Relaxed structures from a DFT study of O2 adsorbed on hydroxylated α-Al2O3(0001), with 15.3 bridging OH per nm²

They can include metastable forms and reference structures, such as a clean host or a free molecule. Learned potentials proposed many of the starting structures, and made any amorphous part.

A slab (Al49H21O86, net moment 2 μB), relaxed in r2SCAN+rVV10 with the first 35 atoms held:
156
Lattice="12.5758 0 0 -6.2879 10.891 0 0 0 24" pbc="T T F"
Al 0.001 0 5
Al 8.085 1.556 5
Al 3.594 3.112 5
Al -0.897 4.668 5
Al 7.187 6.224 5
Al 2.696 7.78 5
Al -1.796 9.335 5
O 11.002 0.59 5.137
O 1.299 1.069 5.137
O 3.871 1.453 5.137
O 6.511 2.146 5.137
O 9.383 2.625 5.137
O -0.621 3.009 5.137
O 2.019 3.702 5.137
O 4.892 4.181 5.137
O 7.464 4.565 5.137
O -2.472 5.258 5.137
O 0.401 5.737 5.137
O 2.972 6.121 5.137
O 5.612 6.814 5.137
O -4.091 7.293 5.137
O -1.519 7.677 5.137
O 1.121 8.369 5.137
O 3.994 8.848 5.137
O 6.565 9.233 5.137
O -3.37 9.925 5.137
O -0.498 10.404 5.137
O 2.074 10.789 5.137
Al 5.391 1.038 6.002
Al 0.899 2.594 6.002
Al 8.984 4.149 6.002
Al 4.492 5.705 6.002
Al 0.001 7.261 6.002
Al -4.49 8.817 6.002
Al 3.594 10.373 6.002
Al 2.696 0.519 6.281
Al 10.78 2.075 6.281
Al 6.289 3.631 6.281
Al 1.797 5.187 6.281
Al -2.694 6.743 6.281
Al 5.39 8.299 6.281
Al 0.899 9.854 6.281
O 4.275 0.066 7.281
O 6.789 0.559 7.278
O 9.598 0.933 7.279
O -0.216 1.621 7.281
O 2.297 2.115 7.278
O 5.107 2.489 7.279
O 7.868 3.177 7.281
O 10.382 3.671 7.278
O 0.615 4.045 7.279
O 3.377 4.733 7.281
O 5.891 5.227 7.278
O 8.699 5.601 7.279
O -1.115 6.289 7.28
O 1.399 6.783 7.278
O 4.208 7.156 7.279
O 6.97 7.845 7.281
O -3.092 8.339 7.278
O -0.283 8.712 7.279
O 2.479 9.401 7.28
O 4.992 9.894 7.278
O -4.774 10.268 7.279
Al 8.086 1.554 8.151
Al 3.595 3.11 8.151
Al -0.897 4.666 8.15
Al 7.188 6.222 8.151
Al 2.696 7.778 8.151
Al -1.795 9.334 8.151
Al -6.287 10.89 8.151
Al 5.387 1.038 8.612
Al 0.896 2.594 8.611
Al 8.98 4.15 8.611
Al 4.489 5.706 8.611
Al -0.002 7.262 8.611
Al -4.494 8.818 8.611
Al 3.591 10.374 8.611
O 8.36 0.121 9.464
O 11.186 0.478 9.468
O 1.112 0.965 9.466
O 3.868 1.677 9.463
O 6.694 2.034 9.468
O 9.197 2.52 9.466
O -0.623 3.233 9.464
O 2.203 3.59 9.468
O 4.705 4.076 9.466
O 7.462 4.789 9.464
O -2.289 5.145 9.467
O 0.214 5.632 9.466
O 2.971 6.344 9.463
O 5.796 6.702 9.468
O 8.298 7.188 9.466
O -1.521 7.9 9.463
O 1.305 8.257 9.468
O 3.807 8.744 9.466
O 6.563 9.456 9.463
O -3.187 9.813 9.468
O -0.684 10.3 9.466
Al 2.696 0.518 10.387
Al 10.78 2.074 10.387
Al 6.289 3.629 10.387
Al 1.798 5.186 10.386
Al -2.694 6.741 10.385
Al 5.391 8.297 10.387
Al 0.9 9.853 10.387
Al 12.554 0.021 10.722
Al 8.062 1.576 10.723
Al 3.571 3.132 10.722
Al -0.92 4.687 10.721
Al 7.164 6.244 10.722
Al 2.674 7.8 10.722
Al -1.819 9.355 10.722
O 6.938 0.443 11.61
H 4.822 0.601 11.65
O 9.604 1.099 11.568
O -0.423 1.542 11.629
O 2.446 1.999 11.609
O 5.112 2.655 11.568
O 7.661 3.098 11.629
O -2.044 3.555 11.611
O 0.62 4.213 11.57
O 3.171 4.654 11.628
O 6.039 5.111 11.61
H 3.924 5.268 11.648
O 8.705 5.767 11.568
O -1.321 6.21 11.624
O 1.551 6.667 11.611
H -0.57 6.828 11.637
O 4.215 7.323 11.567
O 6.764 7.765 11.628
O -2.942 8.222 11.612
H 7.516 8.38 11.649
O -0.277 8.878 11.567
O 2.272 9.321 11.629
O 5.142 9.779 11.61
O -4.768 10.434 11.567
O -2.219 10.877 11.628
H 0.33 2.157 11.651
H 8.414 3.712 11.65
H 3.025 9.936 11.65
H 7.333 0.157 12.437
H 2.84 1.715 12.437
H -1.645 3.269 12.436
H 6.436 4.825 12.436
H 1.953 6.373 12.431
H -2.541 7.937 12.437
H 5.537 9.493 12.437
H 9.771 1.359 12.473
H 5.28 2.913 12.473
H 0.783 4.481 12.474
H 8.87 6.033 12.472
H 4.383 7.58 12.473
H -0.111 9.134 12.473
H -4.599 10.691 12.473
O 0.25 6.279 14.438
O -0.399 7.293 14.389

A slab (Al49H21O86, net moment 2 μB), relaxed in r2SCAN+rVV10 with the first 35 atoms held:
156
Lattice="12.5758 0 0 -6.2879 10.891 0 0 0 24" pbc="T T F"
Al 0.001 0 5
Al 8.085 1.556 5
Al 3.594 3.112 5
Al -0.897 4.668 5
Al 7.187 6.224 5
Al 2.696 7.78 5
Al -1.796 9.335 5
O 11.002 0.59 5.137
O 1.299 1.069 5.137
O 3.871 1.453 5.137
O 6.511 2.146 5.137
O 9.383 2.625 5.137
O -0.621 3.009 5.137
O 2.019 3.702 5.137
O 4.892 4.181 5.137
O 7.464 4.565 5.137
O -2.472 5.258 5.137
O 0.401 5.737 5.137
O 2.972 6.121 5.137
O 5.612 6.814 5.137
O -4.091 7.293 5.137
O -1.519 7.677 5.137
O 1.121 8.369 5.137
O 3.994 8.848 5.137
O 6.565 9.233 5.137
O -3.37 9.925 5.137
O -0.498 10.404 5.137
O 2.074 10.789 5.137
Al 5.391 1.038 6.002
Al 0.899 2.594 6.002
Al 8.984 4.149 6.002
Al 4.492 5.705 6.002
Al 0.001 7.261 6.002
Al -4.49 8.817 6.002
Al 3.594 10.373 6.002
Al 2.696 0.519 6.281
Al 10.78 2.075 6.281
Al 6.289 3.631 6.281
Al 1.797 5.187 6.281
Al -2.694 6.743 6.281
Al 5.39 8.299 6.281
Al 0.899 9.854 6.281
O 4.275 0.066 7.281
O 6.789 0.559 7.278
O 9.598 0.933 7.279
O -0.216 1.621 7.281
O 2.297 2.115 7.278
O 5.106 2.489 7.279
O 7.868 3.177 7.281
O 10.382 3.671 7.278
O 0.615 4.045 7.279
O 3.377 4.733 7.28
O 5.89 5.227 7.278
O 8.7 5.601 7.279
O -1.114 6.289 7.281
O 1.399 6.783 7.278
O 4.208 7.156 7.279
O 6.97 7.845 7.281
O -3.092 8.338 7.278
O -0.283 8.712 7.279
O 2.479 9.401 7.28
O 4.992 9.894 7.278
O -4.775 10.268 7.279
Al 8.086 1.555 8.151
Al 3.594 3.11 8.15
Al -0.897 4.666 8.151
Al 7.188 6.222 8.151
Al 2.696 7.778 8.151
Al -1.795 9.334 8.151
Al -6.287 10.89 8.151
Al 5.387 1.038 8.611
Al 0.896 2.594 8.611
Al 8.98 4.15 8.611
Al 4.489 5.706 8.611
Al -0.002 7.262 8.611
Al -4.494 8.818 8.612
Al 3.591 10.373 8.612
O 8.36 0.121 9.463
O 11.186 0.478 9.468
O 1.112 0.965 9.466
O 3.869 1.677 9.464
O 6.694 2.034 9.468
O 9.197 2.52 9.466
O -0.623 3.233 9.464
O 2.202 3.589 9.467
O 4.705 4.077 9.465
O 7.462 4.789 9.463
O -2.288 5.146 9.468
O 0.214 5.632 9.466
O 2.97 6.344 9.463
O 5.796 6.701 9.468
O 8.298 7.188 9.466
O -1.521 7.9 9.463
O 1.305 8.257 9.468
O 3.807 8.744 9.466
O 6.564 9.456 9.464
O -3.187 9.813 9.468
O -0.684 10.3 9.466
Al 2.696 0.518 10.387
Al 10.78 2.073 10.387
Al 6.289 3.63 10.386
Al 1.797 5.185 10.385
Al -2.693 6.741 10.387
Al 5.391 8.297 10.387
Al 0.9 9.853 10.387
Al 12.554 0.02 10.723
Al 8.062 1.576 10.723
Al 3.571 3.131 10.72
Al -0.921 4.688 10.722
Al 7.165 6.244 10.722
Al 2.673 7.8 10.722
Al -1.818 9.356 10.723
O 6.937 0.443 11.609
O 9.604 1.099 11.568
O -0.423 1.542 11.629
O 2.447 2 11.611
O 5.111 2.658 11.57
O 7.662 3.098 11.628
O -2.045 3.555 11.61
H 8.416 3.712 11.648
O 0.621 4.211 11.568
O 3.17 4.654 11.623
O 6.042 5.111 11.611
H 3.921 5.272 11.637
O 8.706 5.767 11.567
O -1.321 6.209 11.628
O 1.55 6.666 11.612
H -0.568 6.824 11.649
O 4.215 7.322 11.567
O 6.763 7.765 11.629
O -2.943 8.223 11.61
O -0.277 8.878 11.567
O 2.272 9.321 11.628
O 5.141 9.778 11.61
H 3.025 9.936 11.65
O -4.769 10.435 11.568
O -2.219 10.877 11.629
H 4.822 0.601 11.651
H 0.33 2.157 11.65
H 7.516 8.38 11.65
H 7.331 0.159 12.437
H 2.847 1.713 12.435
H -1.649 3.269 12.436
H 6.445 4.818 12.432
H 1.95 6.381 12.437
H -2.547 7.937 12.436
H 5.536 9.492 12.437
H 9.771 1.357 12.473
H 5.272 2.929 12.474
H 0.786 4.476 12.472
H 8.874 6.025 12.473
H 4.381 7.578 12.473
H -0.108 9.135 12.473
H -4.601 10.694 12.473
O 4.72 4.726 14.43
O 4.074 5.741 14.383

A slab (Al49H21O86, net moment 2 μB), relaxed in r2SCAN+rVV10 with the first 35 atoms held:
156
Lattice="12.5758 0 0 -6.2879 10.891 0 0 0 24" pbc="T T F"
Al 0.001 0 5
Al 8.085 1.556 5
Al 3.594 3.112 5
Al -0.897 4.668 5
Al 7.187 6.224 5
Al 2.696 7.78 5
Al -1.796 9.335 5
O 11.002 0.59 5.137
O 1.299 1.069 5.137
O 3.871 1.453 5.137
O 6.511 2.146 5.137
O 9.383 2.625 5.137
O -0.621 3.009 5.137
O 2.019 3.702 5.137
O 4.892 4.181 5.137
O 7.464 4.565 5.137
O -2.472 5.258 5.137
O 0.401 5.737 5.137
O 2.972 6.121 5.137
O 5.612 6.814 5.137
O -4.091 7.293 5.137
O -1.519 7.677 5.137
O 1.121 8.369 5.137
O 3.994 8.848 5.137
O 6.565 9.233 5.137
O -3.37 9.925 5.137
O -0.498 10.404 5.137
O 2.074 10.789 5.137
Al 5.391 1.038 6.002
Al 0.899 2.594 6.002
Al 8.984 4.149 6.002
Al 4.492 5.705 6.002
Al 0.001 7.261 6.002
Al -4.49 8.817 6.002
Al 3.594 10.373 6.002
Al 2.696 0.519 6.281
Al 10.78 2.075 6.281
Al 6.289 3.631 6.281
Al 1.797 5.187 6.281
Al -2.694 6.743 6.281
Al 5.39 8.299 6.281
Al 0.899 9.854 6.281
O 4.275 0.066 7.281
O 6.789 0.559 7.278
O 9.598 0.933 7.279
O -0.216 1.621 7.281
O 2.297 2.115 7.278
O 5.106 2.489 7.279
O 7.868 3.177 7.281
O 10.382 3.671 7.278
O 0.615 4.045 7.279
O 3.377 4.733 7.281
O 5.89 5.227 7.278
O 8.7 5.601 7.279
O -1.114 6.289 7.28
O 1.399 6.783 7.278
O 4.208 7.156 7.279
O 6.97 7.845 7.281
O -3.092 8.338 7.278
O -0.283 8.712 7.279
O 2.479 9.401 7.281
O 4.992 9.894 7.278
O -4.775 10.268 7.279
Al 8.086 1.554 8.151
Al 3.595 3.111 8.151
Al -0.897 4.666 8.151
Al 7.188 6.222 8.151
Al 2.696 7.778 8.151
Al -1.795 9.334 8.15
Al -6.287 10.89 8.151
Al 5.387 1.038 8.611
Al 0.896 2.594 8.611
Al 8.98 4.15 8.611
Al 4.489 5.706 8.612
Al -0.002 7.262 8.611
Al -4.494 8.818 8.611
Al 3.591 10.373 8.612
O 8.36 0.121 9.464
O 11.186 0.478 9.468
O 1.112 0.965 9.466
O 3.868 1.677 9.463
O 6.694 2.034 9.468
O 9.197 2.52 9.466
O -0.623 3.233 9.463
O 2.203 3.59 9.468
O 4.705 4.077 9.466
O 7.462 4.789 9.464
O -2.289 5.146 9.468
O 0.214 5.632 9.466
O 2.97 6.344 9.464
O 5.796 6.702 9.468
O 8.298 7.188 9.466
O -1.521 7.9 9.463
O 1.304 8.257 9.468
O 3.807 8.744 9.466
O 6.563 9.456 9.463
O -3.187 9.813 9.468
O -0.684 10.299 9.465
Al 2.696 0.518 10.386
Al 10.781 2.074 10.387
Al 6.289 3.63 10.387
Al 1.798 5.185 10.387
Al -2.694 6.741 10.385
Al 5.391 8.297 10.387
Al 0.9 9.853 10.387
Al 12.554 0.02 10.722
Al 8.063 1.576 10.722
Al 3.571 3.132 10.723
Al -0.92 4.688 10.722
Al 7.164 6.244 10.722
Al 2.673 7.8 10.723
Al -1.818 9.355 10.721
O 6.938 0.443 11.611
H 4.824 0.604 11.641
O 9.604 1.099 11.568
O -0.423 1.542 11.628
O 2.447 1.999 11.611
H 0.33 2.156 11.649
O 5.112 2.655 11.568
O 7.662 3.098 11.629
O -2.045 3.555 11.61
H 8.415 3.712 11.65
O 0.621 4.211 11.568
O 3.17 4.653 11.629
O 6.04 5.111 11.61
H 3.923 5.268 11.65
O 8.706 5.768 11.568
O -1.321 6.21 11.628
O 1.548 6.667 11.61
H -0.567 6.824 11.649
O 4.214 7.323 11.568
O 6.764 7.765 11.629
O -2.941 8.222 11.612
O -0.278 8.879 11.569
O 2.272 9.321 11.629
O 5.142 9.778 11.61
H 3.025 9.936 11.649
O -4.768 10.435 11.569
O -2.217 10.88 11.622
H 7.516 8.381 11.651
H 7.335 0.156 12.436
H 2.841 1.712 12.437
H -1.648 3.269 12.436
H 6.437 4.825 12.436
H 1.943 6.382 12.437
H -2.534 7.928 12.43
H 5.539 9.493 12.436
H 9.772 1.357 12.473
H 5.28 2.914 12.473
H 0.789 4.468 12.473
H 8.873 6.029 12.473
H 4.382 7.582 12.473
H -0.114 9.139 12.475
H -4.608 10.701 12.473
O -2.357 9.497 14.445
O -3.278 10.272 14.485

A slab (Al49H21O86, net moment 2 μB), relaxed in r2SCAN+rVV10 with the first 35 atoms held:
156
Lattice="12.5758 0 0 -6.2879 10.891 0 0 0 24" pbc="T T F"
Al 0 0 5
Al 8.09 1.56 5
Al 3.59 3.11 5
Al -0.9 4.67 5
Al 7.19 6.22 5
Al 2.7 7.78 5
Al -1.8 9.34 5
O 11 0.59 5.14
O 1.3 1.07 5.14
O 3.87 1.45 5.14
O 6.51 2.15 5.14
O 9.38 2.62 5.14
O -0.62 3.01 5.14
O 2.02 3.7 5.14
O 4.89 4.18 5.14
O 7.46 4.57 5.14
O -2.47 5.26 5.14
O 0.4 5.74 5.14
O 2.97 6.12 5.14
O 5.61 6.81 5.14
O -4.09 7.29 5.14
O -1.52 7.68 5.14
O 1.12 8.37 5.14
O 3.99 8.85 5.14
O 6.56 9.23 5.14
O -3.37 9.93 5.14
O -0.5 10.4 5.14
O 2.07 10.79 5.14
Al 5.39 1.04 6
Al 0.9 2.59 6
Al 8.98 4.15 6
Al 4.49 5.7 6
Al 0 7.26 6
Al -4.49 8.82 6
Al 3.59 10.37 6
Al 2.696 0.52 6.288
Al 10.78 2.074 6.285
Al 6.286 3.631 6.286
Al 1.795 5.187 6.285
Al -2.694 6.744 6.285
Al 5.389 8.296 6.285
Al 0.896 9.854 6.284
O 4.274 0.065 7.283
O 6.786 0.559 7.279
O 9.596 0.932 7.28
O -0.217 1.62 7.281
O 2.297 2.115 7.28
O 5.104 2.489 7.28
O 7.867 3.178 7.281
O 10.38 3.671 7.278
O 0.614 4.044 7.28
O 3.375 4.732 7.282
O 5.889 5.225 7.28
O 8.698 5.6 7.279
O -1.116 6.288 7.282
O 1.397 6.782 7.281
O 4.206 7.155 7.28
O 6.97 7.845 7.282
O -3.094 8.34 7.279
O -0.284 8.711 7.282
O 2.477 9.4 7.282
O 4.99 9.893 7.279
O -4.776 10.268 7.279
Al 8.084 1.554 8.152
Al 3.593 3.11 8.154
Al -0.898 4.666 8.152
Al 7.186 6.222 8.151
Al 2.694 7.778 8.152
Al -1.795 9.333 8.153
Al 6.287 10.889 8.152
Al 5.386 1.038 8.612
Al 0.894 2.594 8.612
Al 8.979 4.15 8.612
Al 4.487 5.705 8.612
Al -0.003 7.262 8.612
Al -4.495 8.817 8.611
Al 3.589 10.373 8.611
O 8.358 0.121 9.464
O 11.184 0.477 9.469
O 1.111 0.964 9.467
O 3.867 1.676 9.465
O 6.693 2.034 9.469
O 9.195 2.52 9.466
O -0.625 3.232 9.464
O 2.201 3.589 9.469
O 4.704 4.076 9.468
O 7.461 4.788 9.464
O -2.29 5.145 9.469
O 0.212 5.631 9.467
O 2.969 6.344 9.465
O 5.794 6.701 9.468
O 8.297 7.188 9.466
O -1.522 7.9 9.464
O 1.303 8.257 9.47
O 3.805 8.744 9.467
O 6.562 9.456 9.464
O -3.188 9.812 9.469
O -0.686 10.3 9.468
Al 2.695 0.517 10.388
Al 10.779 2.073 10.387
Al 6.288 3.629 10.388
Al 1.796 5.185 10.388
Al -2.695 6.741 10.387
Al 5.389 8.296 10.386
Al 0.898 9.852 10.388
Al 12.552 0.02 10.723
Al 8.061 1.576 10.723
Al 3.57 3.132 10.724
Al -0.922 4.688 10.723
Al 7.163 6.243 10.722
Al 2.671 7.799 10.723
Al -1.819 9.355 10.723
O 6.937 0.443 11.611
O 9.603 1.099 11.568
O -0.424 1.541 11.629
O 2.445 1.998 11.611
O 5.111 2.655 11.569
O 7.66 3.097 11.629
O -2.047 3.555 11.61
O 0.619 4.21 11.568
O 3.168 4.653 11.63
O 6.039 5.111 11.612
O 8.703 5.769 11.571
O -1.322 6.209 11.629
O 1.547 6.666 11.611
H -0.569 6.823 11.649
O 4.213 7.323 11.569
O 6.762 7.766 11.624
O -2.942 8.222 11.612
H 7.513 8.383 11.638
O -0.278 8.878 11.569
O 2.271 9.321 11.63
O 5.142 9.777 11.613
O -4.77 10.434 11.568
O -2.221 10.876 11.63
H 4.82 0.6 11.651
H 0.329 2.156 11.65
H 8.414 3.712 11.651
H 3.921 5.268 11.651
H 3.024 9.935 11.65
H 7.333 0.158 12.437
H 2.84 1.712 12.438
H -1.653 3.271 12.438
H 6.438 4.825 12.437
H 1.943 6.38 12.437
H -2.541 7.929 12.433
H 5.542 9.492 12.437
H 9.771 1.355 12.474
H 5.279 2.914 12.475
H 0.787 4.468 12.474
H 8.865 6.038 12.475
H 4.378 7.588 12.473
H -0.11 9.136 12.474
H -4.604 10.691 12.474
O -4.251 7.858 14.436
O -4.898 8.872 14.382
